Relaxed structures from a DFT study of Zr on Si's site in Si3N4 (P63/m)

They can include metastable forms, forms that only their symmetry keeps from distorting, and reference structures, such as a clean host or a free molecule. Many lattices were held, and may come from another functional. Learned potentials proposed many of the starting structures, and made any amorphous part.

A supercell with the defect (96 N, 71 Si and 1 Zr atoms, charge -1, net moment 1 μB), relaxed in HSE06:
168
Lattice="0 -13.173 0 11.4082 -6.5865 0 -3.8027 6.5865 11.6245" pbc="T T T"
N 8.632 -15.407 0.72
Si 5.43 -14.683 0.712
Si 10.011 -14.368 0.723
N 5.234 -12.959 0.719
N 1.383 -11.2 0.735
N 8.966 -11.233 0.723
Si -0.213 -10.522 0.729
Si 7.399 -10.497 0.728
N -0.004 -8.804 0.73
N 4.816 -8.742 0.735
Si 1.595 -8.15 0.746
Si 9.201 -8.106 0.722
Si 6.233 -7.743 0.735
N 8.994 -6.378 0.744
N 5.15 -4.633 0.718
Si 3.578 -3.881 0.731
N 3.859 -2.184 0.719
Si 2.479 -14.311 0.752
N 7.6 -8.786 0.753
N 1.487 -6.43 0.758
N 1.158 -2.107 1.082
N 10.386 -17.599 2.186
Si 7.811 -15.867 2.159
N 6.243 -15.137 2.169
N 10.006 -13.387 2.157
N 2.496 -13.325 2.216
Si 5.185 -12.015 2.175
Si 9.824 -11.657 2.167
Si 2.235 -11.632 2.192
N 3.822 -10.955 2.177
N 6.587 -10.994 2.181
Si 4.023 -9.25 2.188
N 2.424 -8.589 2.201
N 10.016 -8.567 2.209
N 6.19 -6.793 2.187
Si 1.392 -5.437 2.183
Si 8.973 -5.438 2.187
Si 5.994 -5.072 2.177
N 0.008 -4.39 2.206
N 2.794 -4.419 2.185
N 7.586 -4.402 2.181
Si 0.208 -2.659 2.316
N 8.629 -15.351 3.586
Si 5.383 -14.691 3.61
Si 10.029 -14.327 3.615
N 5.224 -12.965 3.624
N 1.378 -11.195 3.64
N 8.982 -11.207 3.623
Si -0.212 -10.503 3.634
Si 7.397 -10.5 3.63
N -0.003 -8.786 3.631
N 4.82 -8.747 3.639
Si 1.589 -8.112 3.641
Si 9.187 -8.109 3.649
Si 6.226 -7.737 3.641
N 1.415 -6.385 3.639
N 9.003 -6.383 3.644
N 5.17 -4.616 3.635
Si 3.586 -3.906 3.634
N 3.794 -2.193 3.622
Si 2.42 -1.137 3.64
N 7.597 -8.783 3.652
N 1.01 -2.146 3.752
Si 7.806 -2.668 5.017
Si 5.184 -12.019 5.075
Si 2.214 -11.648 5.091
N 3.806 -10.973 5.077
N 6.589 -11.001 5.082
Si 4.013 -9.259 5.083
N 2.426 -8.559 5.091
N -1.395 -6.785 5.058
N 6.196 -6.787 5.092
Si 1.381 -5.43 5.089
Si 8.981 -5.431 5.091
Si -1.589 -5.064 5.078
Si 6.011 -5.062 5.086
N 0.001 -4.385 5.11
N 2.784 -4.412 5.087
N 7.602 -4.387 5.069
N -1.392 -1.977 5.108
N 6.213 -1.978 5.056
N 2.407 -0.193 5.104
N -1.018 2.168 5.086
Si 0.2 -2.665 5.156
N 8.618 -15.321 6.419
N 5.206 -12.969 6.522
N 1.373 -11.198 6.542
N 8.981 -11.199 6.53
Si -0.213 -10.495 6.537
Si 7.394 -10.503 6.536
N -0.002 -8.781 6.533
N 4.825 -8.767 6.53
N 7.597 -8.785 6.549
Si 1.589 -8.104 6.541
Si -1.378 -7.726 6.524
Si 6.223 -7.741 6.541
N 1.423 -6.379 6.538
N 9.013 -6.384 6.543
N 5.177 -4.62 6.541
Si 3.591 -3.912 6.539
N 3.793 -2.196 6.522
Si 5.383 -1.523 6.517
Si 2.423 -1.146 6.548
Si 9.186 -8.112 6.552
N 1.015 -2.154 6.584
N -1.303 -6.741 7.948
Si 7.814 -2.659 7.855
Si 5.172 -12.025 7.979
N 3.786 -10.988 7.973
N 6.583 -11.012 7.984
Si 4.012 -9.281 7.972
N 2.445 -8.548 7.982
N 6.197 -6.801 7.998
Si 1.381 -5.429 7.99
Si 6.019 -5.069 7.997
Si -1.569 -5.048 7.979
N 0.018 -4.369 8.005
N 2.784 -4.409 7.988
N 7.612 -4.389 7.971
Si 0.217 -2.663 8.022
N -1.384 -2.004 7.992
N 6.213 -1.98 7.958
N 2.392 -0.203 8.003
Si -2.411 1.151 7.997
Si 2.194 1.516 7.999
N -1.007 2.167 7.988
N -2.644 4.481 9.088
Si 7.392 -10.522 9.441
N 0.058 -8.771 9.441
N 4.828 -8.821 9.417
N 7.6 -8.804 9.446
Si 1.63 -8.096 9.442
Si 6.207 -7.781 9.434
Si -1.322 -7.724 9.414
N 1.431 -6.373 9.445
N -2.42 -4.615 9.435
N 5.163 -4.645 9.442
Si 3.595 -3.911 9.44
N 3.797 -2.2 9.421
Si -2.21 -1.563 9.444
Si 5.398 -1.52 9.445
N -2.318 0.158 9.422
N 5.192 0.209 9.424
Si -0.224 2.706 9.442
N 1.013 -2.154 9.468
Si 2.43 -1.156 9.452
N 1.35 1.955 9.457
Si 5.177 -12.044 10.896
N 3.795 -10.996 10.891
N 6.59 -11.028 10.897
Si 4.028 -9.288 10.882
N 2.471 -8.54 10.889
N 6.079 -6.887 10.89
N -1.408 -6.774 10.895
Si 1.39 -5.423 10.895
Si 5.97 -5.16 10.895
Si -1.586 -5.056 10.898
N 7.57 -4.693 10.902
N 0.01 -4.384 10.902
N 2.786 -4.398 10.896
Si 0.216 -2.672 10.912
N -1.385 -2.007 10.907
N 6.176 -1.903 10.896
N 2.402 -0.211 10.906
Si -2.41 1.044 10.902
Si 2.202 1.511 10.9
N -1.114 2.255 10.898
Zr -3.281 3.857 10.896
